Relaxed point defects in Re3B4 (Cmcm)

Each is one defect in a periodic cell, named by the atoms that it adds and removes. Nearby atoms may have rearranged, and its site needn't be the most stable one. Unless it was free, the lattice is the bulk crystal's, which may come from another functional.

Cu in place of one Re atom (B56CuRe41), relaxed in r2SCAN:
98
Lattice="-2.8719 0 -9.1636 1.436 10.54 9.1636 10.0517 10.54 4.5818" pbc="T T T"
B -0.001 3.711 -7.123
B -1.436 2.701 -6.623
Re -1.434 0.65 -5.682
Re 1.436 4.735 -5.725
B -1.438 2.7 -4.851
B 1.436 6.82 -4.829
B -0.005 3.715 -4.334
B 2.879 7.835 -4.326
Re 0.002 1.669 -3.438
Re 0.008 5.793 -3.433
Re 2.88 5.8 -3.437
Re 5.738 9.896 -3.435
B 0.007 3.713 -2.536
B 0.005 7.835 -2.543
B 2.871 7.844 -2.549
B 1.44 2.703 -2.021
B -1.43 6.821 -2.042
B 1.44 6.826 -2.044
B 4.312 6.824 -2.044
Re 1.441 4.746 -1.168
Re -1.447 8.854 -1.167
Re 1.453 8.86 -1.168
Re 2.876 11.201 -1.153
Re 4.311 8.857 -1.144
Re 5.746 11.202 -1.138
B 1.437 6.835 -0.252
B 5.746 13.247 -0.256
B 1.436 2.701 -0.25
B 4.307 6.823 -0.243
B 7.186 14.255 0.244
B 0.006 3.729 0.257
B 2.871 3.712 0.252
B 0.004 7.849 0.256
B 2.87 7.85 0.258
B 5.75 7.842 0.261
Re 0.003 5.842 1.147
Re 2.863 5.806 1.145
Cu -0.003 9.834 1.144
Re 2.884 9.895 1.146
Re 1.442 12.231 1.146
Re 4.314 12.228 1.147
Re 7.182 12.215 1.136
Re 7.179 16.332 1.138
Re 5.726 9.88 1.155
B 0.002 7.85 2.038
B 2.867 7.849 2.035
B 5.742 7.834 2.038
B 4.31 14.258 2.045
B 7.185 14.256 2.041
B 1.435 6.835 2.544
B 4.305 6.82 2.537
B 2.873 13.238 2.544
B 5.746 13.245 2.549
B 8.619 13.243 2.547
Re 4.314 8.856 3.44
Re 7.179 8.858 3.435
Re 2.875 11.195 3.449
Re 5.747 11.202 3.438
Re 8.621 11.196 3.425
Re 5.746 15.278 3.437
Re 8.614 15.272 3.428
Re 1.444 4.745 3.461
Re 1.453 8.858 3.459
B 1.435 6.823 4.335
B 2.875 13.243 4.327
B 5.749 13.248 4.327
B 8.623 13.242 4.33
B 5.753 17.362 4.337
B 8.622 17.372 4.331
B 2.865 7.838 4.84
B 4.311 14.257 4.833
B 7.184 14.262 4.831
B 7.19 18.39 4.84
Re 2.876 9.875 5.735
Re 5.766 9.881 5.721
Re 4.308 12.217 5.738
Re 7.182 12.231 5.729
Re 10.048 12.235 5.728
Re 7.194 16.348 5.731
B 4.305 14.259 6.628
B 7.181 14.263 6.628
B 10.056 14.269 6.615
B 7.186 18.391 6.618
B 5.748 13.248 7.13
B 8.622 13.245 7.125
B 8.62 17.375 7.126
Re 2.873 11.192 7.972
Re 5.741 15.28 8.022
Re 8.619 15.278 8.027
Re 8.604 19.399 8.044
B 5.746 13.241 8.914
B 8.619 17.365 8.919
B 7.185 14.261 9.413
B 10.051 18.377 9.417
Re 7.176 16.343 10.315
Re 10.054 20.416 10.303
B 10.063 18.377 11.197
B 8.618 17.361 11.702

Cu in place of one B atom (B55CuRe42), relaxed in r2SCAN:
98
Lattice="-2.8719 0 -9.1636 1.436 10.54 9.1636 10.0517 10.54 4.5818" pbc="T T T"
B -0.002 3.717 -7.117
B -1.429 2.69 -6.609
Re -1.418 0.655 -5.713
Re 1.415 4.742 -5.719
B -1.425 2.701 -4.824
B 1.437 6.823 -4.837
B 0.004 3.723 -4.315
B 2.88 7.839 -4.334
Re 2.868 5.801 -3.457
Re 0.005 1.694 -3.409
Re 0.009 5.799 -3.417
Re 5.733 9.868 -3.43
B 2.879 7.842 -2.557
B 0.005 3.745 -2.478
B 0.005 7.852 -2.544
B -1.442 6.845 -2.052
B 4.312 6.819 -2.054
B 1.447 2.716 -2.03
B 1.45 6.846 -2.05
Re 1.575 4.813 -1.241
Re 1.447 8.873 -1.152
Re 4.307 8.847 -1.148
Re -1.438 8.869 -1.147
Re 2.879 11.196 -1.143
Re 5.73 11.193 -1.135
B 1.547 2.632 -0.276
B 1.437 6.837 -0.25
B 5.738 13.24 -0.253
B 4.305 6.817 -0.25
Cu 0.005 3.726 0.205
B 7.175 14.253 0.238
B 2.87 3.72 0.25
B 0.005 7.85 0.255
B 2.87 7.841 0.254
B 5.738 7.838 0.258
Re 2.851 5.8 1.133
Re 2.876 9.88 1.149
Re 5.742 9.88 1.15
Re 7.177 12.214 1.133
Re 7.172 16.341 1.133
Re 0.003 5.913 1.185
Re 0.021 9.874 1.155
Re 1.453 12.217 1.154
Re 4.308 12.223 1.152
B 2.87 7.839 2.037
B 5.742 7.835 2.035
B 7.169 14.25 2.023
B 0.004 7.86 2.052
B 4.303 14.26 2.05
B 4.301 6.82 2.529
B 5.739 13.238 2.542
B 8.612 13.254 2.55
B 1.436 6.833 2.554
B 2.87 13.246 2.554
Re 8.485 15.351 3.341
Re 4.309 8.853 3.434
Re 7.182 8.85 3.436
Re 2.876 11.201 3.445
Re 5.747 11.193 3.436
Re 8.613 11.191 3.437
Re 5.75 15.275 3.43
Re 1.458 4.742 3.46
Re 1.446 8.867 3.454
B 1.442 6.829 4.337
B 2.869 13.244 4.335
B 5.74 13.242 4.321
B 8.515 13.173 4.305
B 5.763 17.364 4.333
B 8.625 17.376 4.33
B 2.878 7.843 4.842
B 4.31 14.256 4.816
B 7.19 14.258 4.831
B 7.189 18.379 4.836
Re 2.873 9.886 5.727
Re 5.745 9.88 5.725
Re 4.312 12.214 5.716
Re 7.171 12.214 5.732
Re 7.211 16.336 5.717
Re 10.056 12.116 5.799
B 4.324 14.252 6.604
B 7.19 14.254 6.626
B 7.186 18.376 6.619
B 10.058 14.237 6.736
B 5.752 13.24 7.126
B 8.62 13.229 7.129
B 8.623 17.374 7.134
Re 2.877 11.192 8.016
Re 5.755 15.268 8.014
Re 8.609 15.289 8.029
Re 8.612 19.413 8.031
B 5.754 13.242 8.909
B 8.6 17.373 8.918
B 7.183 14.258 9.411
B 10.048 18.387 9.418
Re 7.184 16.341 10.308
Re 10.053 20.424 10.315
B 10.05 18.385 11.194
B 8.616 17.362 11.698
